Relaxed point defects in Ag2ZnSiO4 (Pc)

Each is one defect in a periodic cell, named by the atoms that it adds and removes. Nearby atoms may have rearranged, and its site needn't be the most stable one. Unless it was free, the lattice is the bulk crystal's, which may come from another functional.

Ag in place of one O atom (Ag17O31Si8Zn8, charge +3), loosely relaxed in r2SCAN:
64
Lattice="-5.3801 5.4544 6.9377 5.3801 5.4544 -6.9377 -5.5541 5.4544 -6.9876" pbc="T T T"
Ag -0.31 9.576 -12.122
Ag -2.758 10.266 -10.379
O -0.59 9.969 -9.926
Ag 2.722 7.14 -9.047
O -0.016 7.532 -8.809
Ag -3.021 6.978 -8.67
Ag -2.841 12.662 -8.696
Si -0.043 9.14 -8.599
O -3.909 9.329 -8.542
O -0.913 9.579 -7.3
Zn -2.843 9.759 -6.983
Ag -0.202 6.443 -6.912
Ag -5.493 12.022 -6.874
O 2.795 6.357 -6.792
Ag -5.648 6.622 -6.755
O -3.137 11.659 -6.648
O -3.329 6.231 -6.496
Si 1.946 7.154 -5.704
O 2.004 8.743 -5.684
O -3.358 14.058 -5.535
O -3.358 8.664 -5.436
Si -2.818 12.523 -5.291
Si -2.838 7.133 -5.206
Ag -5.625 9.491 -5.225
O -1.194 7.081 -5.082
Ag -0.349 9.487 -5.136
O -6.591 12.619 -4.925
O 1.498 6.39 -4.383
Ag -6.682 7.156 -4.188
O -3.624 11.879 -4.025
O -3.347 6.514 -3.792
Ag -2.507 4.136 -3.746
Zn -0.272 6.486 -3.475
Ag -2.714 9.75 -3.453
Zn -5.502 11.938 -3.507
O -5.877 10.013 -3.089
O -0.403 10.123 -3.006
O -0.52 4.661 -2.897
Zn -4.692 6.04 -2.58
O -5.797 7.563 -2.022
O -0.24 7.649 -1.957
O -0.383 2.163 -1.906
Si 0.028 3.732 -1.671
Si -5.448 9.168 -1.738
Si 0.107 9.237 -1.728
O -3.914 4.37 -1.578
Ag -2.516 7.35 -1.61
O -9.206 9.385 -1.636
O -3.86 9.364 -1.437
O -6.318 9.702 -0.462
O -0.664 9.73 -0.368
O -0.746 4.213 -0.284
Zn -2.655 4.549 -0.106
Zn -8.226 9.828 -0.011
Zn -2.609 9.802 -0.017
Ag -5.342 6.448 0.187
O -3.025 6.384 0.45
O -3.097 8.809 1.588
Ag -5.386 9.198 1.683
Si -2.648 7.241 1.815
O -6.587 7.052 1.983
O -3.441 6.584 3.093
Ag -2.636 4.24 3.298
Zn -5.376 6.534 3.449

Ag in place of one O atom (Ag17O31Si8Zn8, charge +2, atomic moments summing to 0.8 μB), loosely relaxed in r2SCAN:
64
Lattice="-5.3801 5.4544 6.9377 5.3801 5.4544 -6.9377 -5.5541 5.4544 -6.9876" pbc="T T T"
Ag -0.286 9.573 -12.149
Ag -2.719 10.229 -10.423
O -0.541 9.987 -9.915
Ag 2.66 7.081 -8.936
Ag -2.766 12.662 -8.86
Ag -2.826 7.053 -8.753
O -0.19 7.513 -8.814
Si -0.083 9.106 -8.6
O -3.918 9.349 -8.584
O -0.922 9.592 -7.294
Zn -2.861 9.813 -7.025
Ag -5.431 12.007 -6.862
Ag -0.15 6.383 -6.789
O -3.284 6.277 -6.656
O 2.344 6.358 -6.724
O -3.095 11.723 -6.676
O -3.363 8.692 -5.505
O -3.328 14.108 -5.53
Si 2.416 7.214 -5.355
Si -2.954 7.119 -5.283
Ag -5.618 9.437 -5.289
Si -2.804 12.568 -5.299
Ag -0.266 9.296 -5.146
O -1.358 7.011 -4.95
O -6.601 12.584 -4.946
Ag -6.312 6.958 -4.314
O -3.847 6.492 -4.075
O 1.596 6.582 -4.117
O -3.607 11.93 -4.022
Ag -2.619 4.156 -3.632
Ag -8.145 9.765 -3.581
Zn -0.247 6.498 -3.471
Ag -2.703 9.749 -3.534
Zn -5.493 11.911 -3.511
O -5.844 9.996 -3.093
O -0.498 4.632 -3.033
O -0.406 10.107 -3.029
Zn -4.552 5.992 -2.398
O -5.727 7.529 -2.002
O -0.413 2.189 -1.948
O -0.338 7.66 -1.932
Si 0.022 3.758 -1.751
Si -5.422 9.143 -1.749
Si 0.061 9.241 -1.718
O -9.26 9.337 -1.589
O -3.903 4.25 -1.521
Ag -2.525 7.427 -1.518
O -3.826 9.359 -1.476
O -6.298 9.649 -0.469
O -0.748 4.316 -0.402
O -0.751 9.785 -0.396
Zn -2.644 4.513 -0.037
Zn -8.203 9.85 -0.042
Zn -2.688 9.886 0.028
Ag -0.112 1.176 0.102
Ag -5.391 6.37 0.208
O -3.066 6.363 0.452
O -3.254 3.334 1.379
O -3.105 8.791 1.576
Ag -5.435 9.273 1.69
Si -2.66 7.228 1.807
O -6.578 7.096 1.989
O -3.458 6.598 3.089
Zn -5.382 6.522 3.436

Ag in place of one Zn atom (Ag17O32Si8Zn7, charge -1), loosely relaxed in r2SCAN:
64
Lattice="-5.3801 5.4544 6.9377 5.3801 5.4544 -6.9377 -5.5541 5.4544 -6.9876" pbc="T T T"
Ag -2.742 10.004 -10.363
O -0.451 9.565 -10.064
Ag -2.667 12.61 -8.884
Ag 2.684 7.082 -8.791
Ag -2.824 7.091 -8.739
O -0.434 7.396 -8.671
Si -0.058 8.993 -8.608
O -3.941 9.348 -8.469
O 1.537 9.224 -8.358
O -0.911 9.714 -7.415
Zn -2.81 9.885 -6.995
Ag -5.458 12.034 -6.892
Ag -5.456 6.502 -6.79
Ag 0.045 6.301 -6.699
O 2.347 6.363 -6.576
O -3.14 11.768 -6.58
O -3.115 6.308 -6.541
O -3.187 8.737 -5.462
Ag -5.474 14.675 -5.375
Si 2.591 7.332 -5.273
Ag -5.459 9.47 -5.272
Si -2.724 7.182 -5.198
O -6.746 7.533 -5.15
Ag -0.247 9.443 -5.233
Si -2.764 12.592 -5.213
O -1.109 7.144 -4.953
O -6.618 12.446 -4.915
O 1.85 6.67 -3.966
O -3.456 6.593 -3.884
O -3.612 12.02 -3.935
Ag -5.787 6.15 -3.819
Zn -0.046 6.504 -3.466
Ag -8.15 9.801 -3.503
Ag -2.771 4.394 -3.389
Ag -2.731 9.8 -3.421
Zn -5.501 11.925 -3.412
O -0.385 4.606 -3.085
O -5.886 10.044 -3.024
O -0.391 10.084 -3.027
O -0.389 2.192 -1.898
O -5.796 7.606 -1.889
O -0.398 7.635 -1.927
Ag -2.919 7.013 -1.786
Si 0.004 3.773 -1.723
Si -5.448 9.174 -1.701
Si 0.016 9.199 -1.71
O -9.312 9.336 -1.5
O -3.847 9.397 -1.442
O -0.814 4.385 -0.447
O -6.284 9.717 -0.396
O -0.804 9.788 -0.421
Zn -2.71 4.47 -0.006
Ag -5.41 6.495 0.047
Zn -8.183 9.869 -0.017
Zn -2.704 9.908 0.031
O -3.048 6.357 0.423
O -3.376 3.391 1.462
O -8.513 8.716 1.515
O -3.04 8.76 1.569
Ag -5.407 9.195 1.707
Si -2.657 7.183 1.786
O -6.545 6.982 2.027
O -3.493 6.61 3.071
Zn -5.388 6.507 3.514

Zn in place of one O atom (Ag16O31Si8Zn9, charge +2), loosely relaxed in r2SCAN:
64
Lattice="-5.3801 5.4544 6.9377 5.3801 5.4544 -6.9377 -5.5541 5.4544 -6.9876" pbc="T T T"
O -0.233 10.108 -10.113
O -0.666 7.74 -8.958
Ag -3.016 12.462 -8.792
Ag 2.877 6.962 -8.732
Si -0.076 9.238 -8.69
O -4.022 14.667 -8.519
O -3.721 9.287 -8.384
O 1.525 9.228 -8.338
Ag -2.714 7.061 -8.019
O -0.857 9.932 -7.447
Ag -5.449 12.063 -7.085
Ag -0.067 6.641 -6.911
Zn -2.724 10.032 -6.885
Ag -4.94 6.283 -6.779
O 2.159 6.28 -6.625
O -3.157 11.884 -6.482
Ag -6.097 14.711 -5.52
O -3.12 8.798 -5.4
Ag 0.008 9.22 -5.355
Si 2.67 7.056 -5.276
Si -2.878 7.2 -5.301
O -6.659 6.76 -5.168
Ag -5.555 9.375 -5.218
Si -2.754 12.758 -5.158
O -6.603 12.484 -5.066
O -1.351 6.749 -5.005
Zn -4.022 4.656 -4.368
O -3.786 6.57 -4.053
O 1.848 6.51 -3.963
O -3.618 12.314 -3.845
Ag 2.689 4.303 -3.47
Zn -0.064 6.468 -3.539
Zn -5.773 6.673 -3.489
Ag -8.228 9.916 -3.48
Zn -5.528 12.033 -3.507
Ag -2.738 10.014 -3.427
O -0.377 10.073 -3.246
O -5.888 10.137 -3.126
O -0.172 4.527 -2.999
Ag -2.243 4.27 -2.636
O -0.571 7.666 -2.074
O -6.071 7.711 -1.958
Ag -2.889 7.065 -1.856
Si -0.07 9.221 -1.877
O -0.19 2.093 -1.795
Si -5.553 9.259 -1.782
Si 0.232 3.664 -1.619
O -3.935 9.253 -1.573
O -0.884 9.952 -0.646
O -6.331 9.878 -0.482
O -0.642 4.276 -0.362
Zn -2.808 9.889 -0.157
Zn -8.257 10.006 -0.238
Zn -2.6 4.385 0.093
Ag -5.371 6.652 0.078
O -3.055 6.246 0.353
O -3.056 8.704 1.397
O -3.029 3.199 1.53
O -8.499 8.906 1.453
Ag -5.389 9.292 1.584
Si -2.676 7.124 1.694
O -6.537 7.187 2.071
O -3.446 6.622 3.025
Zn -5.323 6.54 3.474

Zn in place of one O atom (Ag16O31Si8Zn9, charge +4), loosely relaxed in r2SCAN:
64
Lattice="-5.3801 5.4544 6.9377 5.3801 5.4544 -6.9377 -5.5541 5.4544 -6.9876" pbc="T T T"
Ag -2.77 9.818 -10.432
O -0.266 10.035 -10.155
Ag -2.689 7.076 -8.899
O -0.384 7.666 -8.898
Si -0.001 9.238 -8.704
Ag -2.994 12.386 -8.671
Ag 2.796 7.079 -8.62
O -3.698 9.189 -8.389
O -0.844 9.907 -7.495
Ag -5.466 12.008 -6.986
Ag -5.469 6.483 -6.933
Ag -0.4 6.717 -6.861
Zn -2.687 9.918 -6.919
O 2.024 6.361 -6.523
O -3.157 11.776 -6.492
Ag -6.066 14.67 -5.673
O -3.167 8.739 -5.433
Ag 0.021 9.35 -5.413
Ag -5.626 9.376 -5.267
Si 2.628 7.16 -5.23
Si -2.731 12.629 -5.158
O -6.692 6.918 -5.126
O -6.588 12.53 -4.966
O -1.277 6.813 -4.785
Si -2.721 7.449 -4.64
Zn -4.027 4.508 -4.333
O -3.91 6.441 -4.235
O 1.96 6.623 -3.83
O -3.509 12.136 -3.82
Zn -5.83 6.599 -3.465
Ag -8.14 9.871 -3.453
Zn -5.433 11.971 -3.514
Zn 0.1 6.463 -3.42
Ag -2.818 9.876 -3.355
O -0.51 10.044 -3.291
O -5.82 10.08 -3.139
O -0.097 4.535 -3.033
Ag -2.166 4.457 -2.642
O -0.446 7.677 -1.988
O -0.194 2.084 -1.934
Ag -2.706 7.286 -1.856
O -6.066 7.669 -1.937
Si -0.147 9.298 -1.876
Si -5.551 9.217 -1.775
Si 0.259 3.633 -1.669
O -9.512 9.599 -1.582
O -3.785 3.985 -1.453
O -3.947 9.217 -1.482
O -1.072 9.935 -0.688
O -6.349 9.875 -0.493
O -0.634 4.236 -0.422
Zn -8.171 9.428 -0.328
Zn -2.951 9.993 -0.021
Zn -2.57 4.445 0.114
Ag -5.26 6.586 0.052
O -2.942 6.34 0.304
O -8.572 8.762 1.45
O -3.094 3.295 1.546
O -3.06 8.738 1.488
Ag -5.385 9.25 1.596
Si -2.648 7.158 1.701
O -6.507 7.155 1.962
O -3.478 6.543 2.959
Zn -5.373 6.477 3.375

Zn in place of one O atom (Ag16O31Si8Zn9, charge -2), loosely relaxed in r2SCAN:
64
Lattice="-5.3801 5.4544 6.9377 5.3801 5.4544 -6.9377 -5.5541 5.4544 -6.9876" pbc="T T T"
Zn -1.15 11.569 -12.189
Ag -2.647 9.943 -10.528
O -0.309 10.341 -9.879
O -0.401 7.792 -9.187
Ag -2.718 7.181 -8.789
Ag -2.796 12.555 -8.844
Ag 2.568 7.035 -8.704
Si 0.039 9.285 -8.688
O -3.909 9.384 -8.589
O -0.823 9.661 -7.354
Ag -0.429 6.572 -7.265
Ag -5.023 6.744 -7.152
Zn -2.754 9.773 -7.052
Ag -5.435 12.049 -6.945
O 1.679 6.182 -6.577
O -3.114 11.652 -6.638
O -2.928 6.19 -6.403
O 2.238 8.559 -5.473
O -3.098 8.677 -5.491
O -3.303 14.03 -5.506
Si -2.788 12.493 -5.272
Si 2.29 6.928 -5.244
Si -2.532 7.181 -5.167
Ag -5.634 8.624 -5.143
Ag 0.027 9.46 -5.148
Ag -5.581 14.608 -5.123
O -0.916 7.213 -5.027
O -6.666 12.448 -4.985
O -3.586 11.888 -3.984
O 1.608 6.652 -3.784
O -3.083 6.621 -3.725
Ag -2.732 4.207 -3.563
Zn -5.483 11.839 -3.576
Zn -5.019 6.665 -3.465
Ag -2.742 9.716 -3.464
Zn -0.256 6.646 -3.301
O -5.976 10.042 -3.03
O -0.513 10.231 -2.975
O -0.539 4.759 -2.906
O -0.469 2.29 -1.966
O -5.866 7.608 -1.954
O -0.535 7.85 -1.806
Si 0.012 3.839 -1.677
Si -5.506 9.187 -1.711
Si -0.105 9.416 -1.618
O -3.735 3.863 -1.461
Ag -2.774 7.122 -1.48
O -3.897 9.331 -1.51
O -9.43 9.535 -1.452
O -6.282 9.664 -0.359
O -0.647 4.319 -0.256
O -0.933 10.05 -0.344
Zn -2.577 4.293 0.037
Ag -5.38 6.46 0.028
Zn -8.19 9.777 -0.002
Zn -2.857 9.875 0.041
O -3.112 6.109 0.529
O -3.223 8.6 1.479
Si -2.725 7.074 1.792
Ag -5.481 9.311 1.858
O -6.563 7.033 1.951
O -3.496 6.539 3.133
Zn -5.417 6.592 3.445
Ag -2.719 4.207 3.486

Zn in place of one O atom (Ag16O31Si8Zn9, charge -4), loosely relaxed in r2SCAN:
64
Lattice="-5.3801 5.4544 6.9377 5.3801 5.4544 -6.9377 -5.5541 5.4544 -6.9876" pbc="T T T"
Ag -2.627 9.809 -10.368
O -0.436 10.123 -10.067
Ag -2.48 12.399 -8.851
O -0.087 7.668 -8.845
Si 0.043 9.298 -8.741
Ag 2.372 7.183 -8.644
O -4.06 9.215 -8.65
O -3.946 14.304 -8.511
O -0.887 9.796 -7.501
Zn -2.838 9.791 -7.211
Ag -1.225 6.641 -7.086
O -3.268 11.668 -6.739
Ag -5.572 11.957 -6.72
O 2.652 6.267 -6.449
Zn -3.692 6.28 -6.059
Ag -5.11 8.629 -5.798
O -2.704 9.242 -5.351
Si -2.77 12.452 -5.382
Ag -5.136 15.081 -5.39
Ag 0.041 9.614 -5.322
Si 2.745 7.169 -5.087
O -1.213 12.041 -5.042
O -0.814 7.469 -4.823
Si -2.428 7.714 -4.82
O -6.722 12.621 -4.795
O -6.709 7.367 -4.542
O -3.691 12.106 -4.093
O 1.887 6.438 -3.917
Ag -2.874 4.859 -3.825
Zn -5.082 6.581 -3.724
Zn 0.04 6.407 -3.487
Zn -5.523 11.942 -3.461
O -3.175 7.634 -3.379
Ag -8.096 9.739 -3.408
O -0.552 4.605 -3.183
Ag -2.688 10.195 -3.167
O -5.824 10.075 -3.073
O -0.364 9.937 -2.892
O -0.728 2.242 -2.161
O -5.588 7.618 -2.045
Si -0.132 3.738 -1.866
O -0.46 7.367 -1.918
Si -5.366 9.218 -1.76
Si -0.015 8.905 -1.675
O -3.756 4.188 -1.57
Ag -8.832 12.059 -1.611
Ag -2.769 7.037 -1.376
O -3.841 9.577 -1.351
O -0.816 4.34 -0.51
O -6.257 9.609 -0.461
O -0.869 9.343 -0.35
Zn -8.202 9.793 -0.287
Ag -0.363 0.888 -0.168
Ag -5.382 6.565 -0.053
Zn -2.669 4.324 0.018
Zn -2.706 9.798 0.167
O -3.051 6.169 0.618
O -8.206 8.591 1.29
O -3.202 3.213 1.5
O -3.28 8.653 1.617
Ag -5.633 9.035 1.668
Si -2.758 7.133 1.905
O -3.617 6.517 3.137
Zn -5.538 6.349 3.505

Zn in place of one O atom (Ag16O31Si8Zn9, charge +3, atomic moments summing to 0.7 μB), loosely relaxed in r2SCAN:
64
Lattice="-5.3801 5.4544 6.9377 5.3801 5.4544 -6.9377 -5.5541 5.4544 -6.9876" pbc="T T T"
Ag -2.78 9.861 -10.369
O -0.307 10.069 -10.089
O -0.445 7.685 -8.868
Ag -2.802 6.97 -8.719
Si -0.017 9.248 -8.66
Ag -2.89 12.391 -8.66
Ag 2.783 7.107 -8.588
O -3.738 9.163 -8.329
O -0.852 9.916 -7.443
Ag -5.401 11.86 -7.153
Ag -5.127 6.556 -6.898
Ag -0.5 6.733 -6.842
Zn -2.698 9.815 -6.831
O 1.942 6.392 -6.498
O -3.147 11.709 -6.47
Ag -5.971 14.305 -6.013
Ag -0.022 9.314 -5.364
O -3.086 8.665 -5.297
O -6.738 6.951 -5.184
Si 2.588 7.202 -5.23
Ag -5.536 9.206 -5.219
Si -2.735 12.613 -5.168
O -6.57 12.499 -4.951
O -4.046 6.255 -4.789
O -1.324 6.62 -4.784
Si -2.78 7.275 -4.545
Zn -4.241 4.347 -4.38
O 1.931 6.686 -3.812
O -3.523 12.187 -3.813
Zn -5.776 6.611 -3.581
Ag -8.084 9.878 -3.495
Zn -5.438 11.986 -3.46
Zn 0.068 6.525 -3.387
Ag -2.825 9.949 -3.32
O -0.481 10.12 -3.298
O -5.797 10.103 -3.091
O -0.089 4.571 -2.979
Ag -2.251 4.625 -2.788
Ag -2.807 7.281 -1.987
O -5.976 7.656 -2.008
O -0.406 7.784 -1.957
O -0.253 2.098 -1.895
Si -0.105 9.401 -1.885
Si -5.505 9.212 -1.75
Si 0.211 3.647 -1.634
O -9.461 9.706 -1.602
O -3.784 3.938 -1.461
O -3.915 9.248 -1.403
O -0.996 10.095 -0.685
O -6.323 9.806 -0.453
O -0.675 4.237 -0.377
Zn -8.164 9.51 -0.3
Ag -5.26 6.605 0.047
Zn -2.88 10.052 0.02
Zn -2.605 4.484 0.074
O -2.934 6.399 0.299
O -8.6 8.73 1.42
O -3.126 3.342 1.531
O -3.008 8.783 1.529
Si -2.633 7.189 1.717
Ag -5.35 9.294 1.657
O -6.51 7.179 1.953
O -3.46 6.586 2.982
Zn -5.358 6.549 3.379

Zn in place of one Ag atom (Ag15O32Si8Zn9, charge +1), loosely relaxed in r2SCAN:
64
Lattice="-5.3801 5.4544 6.9377 5.3801 5.4544 -6.9377 -5.5541 5.4544 -6.9876" pbc="T T T"
Ag -2.814 9.803 -10.357
O -0.508 10.09 -9.984
O -0.453 7.668 -8.88
Ag 2.597 7.106 -8.799
Ag -2.935 12.507 -8.796
Ag -2.722 7.143 -8.73
Si -0.048 9.247 -8.655
O -3.859 9.309 -8.349
O -0.819 9.786 -7.314
Ag -5.414 12.033 -6.97
Zn -5.573 6.392 -6.938
Zn -2.721 9.878 -6.88
Ag -0.075 6.594 -6.846
O 2.267 6.293 -6.665
O -3.574 6.281 -6.504
O -3.086 11.777 -6.548
O -3.18 8.688 -5.413
Si 2.713 7.093 -5.305
O -6.576 6.841 -5.236
Si -2.917 7.092 -5.188
Ag -0.004 9.172 -5.235
Ag -5.543 9.418 -5.195
Si -2.731 12.657 -5.208
Ag -5.49 14.568 -5.208
O -1.324 6.765 -4.97
O -6.616 12.448 -4.985
O 1.881 6.541 -4
O -3.568 12.068 -3.928
O -3.685 6.592 -3.843
Zn -0.053 6.424 -3.48
Zn -5.594 6.509 -3.521
Ag -8.179 9.863 -3.539
Zn -5.469 11.993 -3.483
Ag -2.635 4.398 -3.427
Ag -2.719 9.822 -3.41
O -5.855 10.121 -3.065
O -0.377 10.091 -3.128
O -0.319 4.496 -2.96
O -5.992 7.679 -2.016
O -0.428 7.691 -1.975
Ag -2.805 7.038 -1.772
Si 0.032 9.255 -1.778
Si -5.502 9.22 -1.739
O -0.25 2.047 -1.648
Si 0.093 3.691 -1.587
O -9.299 9.359 -1.564
O -3.814 3.909 -1.496
O -3.889 9.273 -1.475
O -0.714 10.002 -0.481
O -6.307 9.813 -0.438
O -0.74 4.299 -0.32
Zn -8.209 9.914 -0.054
Zn -2.693 9.859 -0.07
Zn -2.676 4.437 -0.019
Ag -5.405 6.607 0.01
O -3.094 6.295 0.432
O -3.001 3.229 1.48
O -8.562 8.762 1.483
O -3.009 8.753 1.489
Ag -5.372 9.278 1.658
Si -2.67 7.169 1.754
O -6.51 7.124 2.049
O -3.493 6.664 3.078
Zn -5.395 6.542 3.518

Zn in place of one Si atom (Ag16O32Si7Zn9, charge -2), relaxed in r2SCAN:
64
Lattice="-5.3801 5.4544 6.9377 5.3801 5.4544 -6.9377 -5.5541 5.4544 -6.9876" pbc="T T T"
Ag -2.853 9.743 -10.37
O -0.552 10.045 -10.068
O -0.502 7.636 -8.978
Ag -2.889 7.007 -8.925
Ag 2.578 7.071 -8.756
Ag -2.795 12.5 -8.796
Si -0.114 9.203 -8.731
O 1.486 9.313 -8.447
O -3.974 9.36 -8.412
O -3.888 14.671 -8.448
O -0.926 9.807 -7.451
Ag -0.069 6.579 -6.989
Zn -2.812 9.916 -6.958
O -3.161 6.296 -6.902
Ag -5.431 11.935 -6.898
Ag -5.345 6.558 -6.752
O 2.382 6.324 -6.553
O -3.119 11.849 -6.601
O -3.306 9.067 -5.356
Ag -5.511 9.264 -5.324
Ag -0.144 9.29 -5.271
Ag -5.448 14.792 -5.274
Zn -2.738 7.217 -5.249
Si 2.717 7.175 -5.197
Si -2.752 12.653 -5.223
O -0.831 7.109 -5.012
O -6.644 12.479 -4.999
O -6.617 7.098 -4.949
O 1.959 6.556 -3.892
O -3.595 12.094 -3.94
O -3.641 6.458 -3.735
Ag -2.641 4.456 -3.455
Zn -5.497 6.491 -3.474
Zn 0.03 6.494 -3.473
Ag -8.168 9.817 -3.466
Zn -5.488 11.913 -3.543
Ag -2.618 9.771 -3.39
O -0.334 4.594 -3.073
O -5.887 10.081 -3.027
O -0.317 10.081 -2.998
O -0.443 2.185 -1.907
Ag -2.689 7.099 -1.878
O -5.857 7.645 -1.937
O -0.376 7.611 -1.912
Si -0.014 3.749 -1.705
Si -5.44 9.209 -1.714
Si 0.058 9.173 -1.688
O -3.839 9.385 -1.464
O -0.877 4.358 -0.461
O -6.232 9.723 -0.386
O -0.754 9.744 -0.389
Zn -8.153 9.901 -0.057
Zn -2.777 4.422 -0.042
Zn -2.663 9.901 -0.019
Ag -5.392 6.511 0.07
O -3.07 6.322 0.345
O -3.095 3.286 1.513
O -3.076 8.74 1.483
O -8.518 8.768 1.489
Si -2.685 7.167 1.69
Ag -5.444 9.363 1.695
O -6.535 7.037 2.013
O -3.546 6.59 2.951
Zn -5.425 6.506 3.513

Zn in place of one Si atom (Ag16O32Si7Zn9, charge -1, atomic moments summing to 1 μB), relaxed in r2SCAN:
64
Lattice="-5.3801 5.4544 6.9377 5.3801 5.4544 -6.9377 -5.5541 5.4544 -6.9876" pbc="T T T"
Ag -2.854 9.741 -10.385
O -0.544 10.021 -10.063
O -0.465 7.608 -8.955
Ag -2.885 7.003 -8.925
Ag 2.618 7.101 -8.754
Ag -2.807 12.513 -8.8
Si -0.097 9.186 -8.724
O -3.902 14.689 -8.457
O -3.965 9.363 -8.422
O -0.92 9.771 -7.437
Ag -0.176 6.562 -6.958
Zn -2.811 9.935 -6.974
O -3.088 6.303 -6.889
Ag -5.425 11.946 -6.92
Ag -5.285 6.519 -6.757
O 2.279 6.331 -6.562
O -3.113 11.863 -6.6
O -3.304 9.087 -5.353
Ag -5.504 9.191 -5.312
Ag -0.148 9.299 -5.251
Ag -5.471 14.743 -5.284
Zn -2.743 7.24 -5.22
Si 2.685 7.162 -5.21
Si -2.74 12.67 -5.225
O -6.641 7.038 -5.001
O -0.819 7.141 -4.994
O -6.626 12.477 -5
O 1.942 6.554 -3.889
O -3.582 12.111 -3.942
O -3.677 6.491 -3.731
Ag -2.682 4.506 -3.486
Zn -5.554 6.471 -3.476
Ag -8.151 9.826 -3.47
Zn -5.475 11.906 -3.543
Zn 0.032 6.492 -3.43
Ag -2.619 9.859 -3.408
O -0.372 4.601 -3.053
O -5.857 10.056 -3.05
O -0.323 10.089 -3.023
O -0.421 2.179 -1.895
O -5.863 7.628 -1.933
O -0.427 7.639 -1.917
Ag -2.776 7.079 -1.839
Si -0.01 3.75 -1.696
Si -5.426 9.189 -1.726
Si 0.042 9.192 -1.698
O -3.878 3.871 -1.508
O -3.818 9.337 -1.486
O -0.849 4.341 -0.425
O -6.21 9.733 -0.399
O -0.756 9.798 -0.402
Zn -8.141 9.88 -0.075
Zn -2.755 4.414 -0.033
Zn -2.672 9.923 -0.034
Ag -5.381 6.464 0.079
O -3.055 6.317 0.349
O -3.102 3.284 1.522
O -3.057 8.744 1.467
O -8.503 8.791 1.496
Si -2.667 7.173 1.689
Ag -5.418 9.335 1.712
O -6.522 7.053 2.007
O -3.527 6.602 2.956
Zn -5.41 6.521 3.508

Si in place of one O atom (Ag16O31Si9Zn8, charge +2), loosely relaxed in r2SCAN:
64
Lattice="-5.3801 5.4544 6.9377 5.3801 5.4544 -6.9377 -5.5541 5.4544 -6.9876" pbc="T T T"
Ag -2.805 9.843 -10.241
O -0.475 10.065 -10.034
O -0.563 7.654 -8.885
Si -0.057 9.204 -8.679
Ag -2.517 12.591 -8.708
Ag 2.481 6.938 -8.58
Ag -2.902 7.129 -8.64
O 1.552 9.238 -8.485
O -4.115 9.325 -8.364
O -3.85 14.594 -8.448
O -0.774 9.883 -7.373
Zn -2.674 9.929 -7.127
Ag -5.544 6.55 -6.989
Ag 0.109 6.577 -6.876
Ag -5.589 12.096 -6.871
O -3.308 11.688 -6.567
O -3.302 6.234 -6.501
O 2.817 6.235 -6.366
Ag -5.106 9.426 -6.023
O 2.04 8.603 -5.508
O -3.079 8.74 -5.524
Si -2.756 12.51 -5.256
Si -2.817 7.138 -5.213
Ag -5.308 14.817 -5.175
Si 2.636 7.158 -5.058
Ag -0.276 9.247 -5.147
O -1.213 6.939 -4.993
O -6.752 12.335 -4.93
O -6.74 7.496 -4.43
Si -6.519 9.161 -4.195
O -3.667 6.71 -3.879
O -3.57 12.01 -3.901
O 1.841 6.536 -3.804
Zn -5.416 12.34 -3.629
Ag -2.76 4.469 -3.475
Zn -0.086 6.457 -3.486
Ag -2.692 9.783 -3.366
O -0.401 4.55 -3.236
Zn -5.419 6.521 -3.059
O -5.536 9.343 -2.933
O -0.332 10.071 -2.92
O -0.596 2.202 -1.955
O -0.458 7.599 -1.956
Si -0.147 3.77 -1.831
Ag -2.721 7.014 -1.668
Si 0.067 9.114 -1.65
Si -5.24 8.969 -1.34
O -3.666 9.322 -1.247
O -1.028 4.484 -0.642
Ag -5.509 6.74 -0.448
O -6.212 9.89 -0.426
O -0.601 9.66 -0.265
Zn -2.857 4.434 0.019
Zn -8.141 9.853 -0.033
Zn -2.479 9.774 0.208
O -3.339 6.258 0.564
O -8.423 8.655 1.482
O -3.1 8.712 1.674
Ag -5.434 9.014 1.655
O -6.537 6.754 1.834
Si -2.802 7.118 1.856
O -3.61 6.662 3.209
Ag -3.092 4.475 3.44
Zn -5.554 6.514 3.481

Si in place of one O atom (Ag16O31Si9Zn8, charge +4), loosely relaxed in r2SCAN:
64
Lattice="-5.3801 5.4544 6.9377 5.3801 5.4544 -6.9377 -5.5541 5.4544 -6.9876" pbc="T T T"
Ag -2.705 9.985 -10.402
O -0.471 10.041 -9.743
Ag 2.62 7.2 -8.89
Ag -2.503 7.272 -8.947
O -0.238 7.512 -8.765
Ag -3.019 12.542 -8.746
Si 0.027 9.121 -8.473
O -3.884 9.297 -8.494
Ag -4.795 6.95 -7.326
O -0.851 9.582 -7.175
Zn -2.814 9.829 -6.931
Ag -5.418 12.111 -6.875
Ag 0.032 6.562 -6.685
O -3.087 11.725 -6.595
O -3.035 6.219 -6.434
Si 4.507 5.553 -6.205
O 2.923 6.13 -6.246
O -3.372 8.636 -5.458
Si 2.125 7.242 -5.324
Ag -5.68 8.847 -5.24
Si -2.778 12.592 -5.239
Si -2.749 7.156 -5.127
Ag -0.199 9.557 -5.131
Ag -5.46 14.676 -4.961
O -1.128 7.161 -4.896
O -6.631 12.639 -4.897
O -3.604 11.982 -3.965
O 1.678 6.684 -3.911
O -3.479 6.554 -3.789
Ag -2.698 9.839 -3.569
Zn -5.491 11.85 -3.52
Ag -2.702 4.272 -3.439
Zn -0.219 6.554 -3.29
O -6.074 10.032 -3.219
O -0.386 4.652 -3.07
Zn -5.242 6.378 -3.112
O -0.411 10.203 -3.055
O -6.084 7.663 -2.008
O -0.476 2.28 -1.875
O -0.584 7.773 -1.855
Si -5.626 9.241 -1.866
Si 0.04 3.863 -1.707
Si -0.084 9.306 -1.739
O -3.996 9.366 -1.728
Ag -2.833 7.004 -1.646
O -9.474 9.455 -1.374
O -3.752 3.869 -1.326
O -6.278 9.888 -0.504
O -1.09 9.952 -0.529
O -0.665 4.483 -0.379
Zn -3.105 9.487 -0.137
Zn -2.554 4.553 0.014
Ag -5.417 6.561 0.011
Zn -8.157 9.806 -0.002
O -3.096 6.352 0.507
O -2.607 3.228 1.501
O -8.667 8.688 1.486
O -3.153 8.792 1.591
Ag -5.554 9.381 1.656
Si -2.693 7.224 1.839
O -6.545 7.158 1.979
O -3.504 6.661 3.139
Zn -5.419 6.655 3.452
Ag -2.854 4.375 3.592
